Relaxed structures: P-4m2 AlGaAs2(001) [zincblende (100)] on I-42m Ag2ZnSnS4(001)

2 cells of AlGaAs2(001) on 1 of Ag2ZnSnS4(001), with [110] along [100]; the film is strained by −3.5% and −3.5% in the plane and +3.3% along its normal. The learned potential PET-MAD placed the film on the substrate, for up to three pairs of terminations. DFT then relaxed up to 6 Å on each side of the interface, with the rest of the substrate held and the rest of the film rigid, and the same atoms of each slab alone.

The interface (8 Ag, 8 Al, 16 As, 8 Ga, 16 S, 4 Sn and 4 Zn atoms), relaxed in r2SCAN+rVV10:
64
Lattice="5.4507 0 0 0 5.4507 0 0 0 60.48" pbc="T T F"
Ag 2.716 0.005 7.652
S 1.13 1.625 8.064
S 4.308 3.839 8.06
Sn 5.448 0.004 9.51
Zn 2.724 2.728 9.451
S 4.025 1.396 10.899
S 1.421 4.066 10.899
Ag 2.725 0 12.54
Ag 0 2.725 12.54
S 1.328 1.328 14.18
S 4.122 4.122 14.18
Zn 0 0 15.578
Sn 2.725 2.725 15.578
S 4.122 1.328 16.977
S 1.328 4.122 16.977
Ag 2.725 0 18.616
Ag 0 2.725 18.616
S 1.397 1.397 20.256
S 4.054 4.054 20.256
Sn 0 0 21.654
Zn 2.725 2.725 21.654
S 4.054 1.397 23.053
S 1.397 4.054 23.053
Ag 2.725 0 24.692
Ag 0 2.725 24.692
S 1.275 1.317 26.347
S 4.16 4.115 26.347
Sn 2.722 2.711 27.727
Zn 5.445 5.438 27.758
S 4.017 1.184 29.186
S 1.425 4.238 29.183
Ag 0.001 2.708 30.521
Ga 2.721 5.433 30.881
As 1.319 1.376 32.174
As 4.119 4.031 32.171
Al 2.72 2.703 33.63
Al 5.444 5.427 33.632
As 4.092 1.35 35.102
As 1.348 4.055 35.102
Ga 5.447 2.702 36.569
Ga 2.721 5.427 36.552
As 1.359 1.34 38.02
As 4.085 4.065 38.02
Al 2.723 2.704 39.486
Al 5.448 5.429 39.486
As 4.087 1.342 40.95
As 1.361 4.068 40.95
Ga 0 2.706 42.416
Ga 2.725 5.431 42.416
As 1.359 1.34 43.879
As 4.085 4.065 43.879
Al 2.723 2.704 45.346
Al 5.448 5.429 45.346
As 4.087 1.342 46.81
As 1.361 4.068 46.81
Ga 0 2.706 48.276
Ga 2.725 5.431 48.276
As 1.352 1.348 49.729
As 4.092 4.058 49.732
Al 2.721 2.704 51.221
Al 5.446 5.432 51.218
As 3.838 1.096 52.757
Ga 5.439 2.707 52.822
As 1.598 4.311 52.756

The strained slab of P-4m2 AlGaAs2(001) [zincblende (100)] alone (8 Al, 16 As and 8 Ga atoms), relaxed in r2SCAN+rVV10:
32
Lattice="5.4507 0 0 0 5.4507 0 0 0 34.56" pbc="T T F"
Ga 2.72 5.423 6.811
As 1.121 1.575 6.939
As 4.323 3.823 6.938
Al 2.723 2.699 8.491
Al 5.447 5.424 8.491
As 4.078 1.329 9.968
As 1.367 4.069 9.967
Ga 5.449 2.699 11.419
Ga 2.724 5.424 11.432
As 1.362 1.337 12.883
As 4.087 4.062 12.883
Al 2.725 2.701 14.35
Al 0 5.426 14.35
As 4.089 1.339 15.814
As 1.363 4.064 15.814
Ga 0.002 2.703 17.28
Ga 2.727 5.428 17.28
As 1.362 1.337 18.743
As 4.087 4.062 18.743
Al 2.725 2.701 20.21
Al 0 5.426 20.21
As 4.089 1.339 21.674
As 1.363 4.064 21.674
Ga 0.002 2.703 23.139
Ga 2.727 5.428 23.139
As 1.354 1.344 24.593
As 4.094 4.055 24.596
Al 2.723 2.701 26.084
Al 5.448 5.429 26.082
As 3.84 1.092 27.621
As 1.6 4.308 27.62
Ga 5.441 2.704 27.686
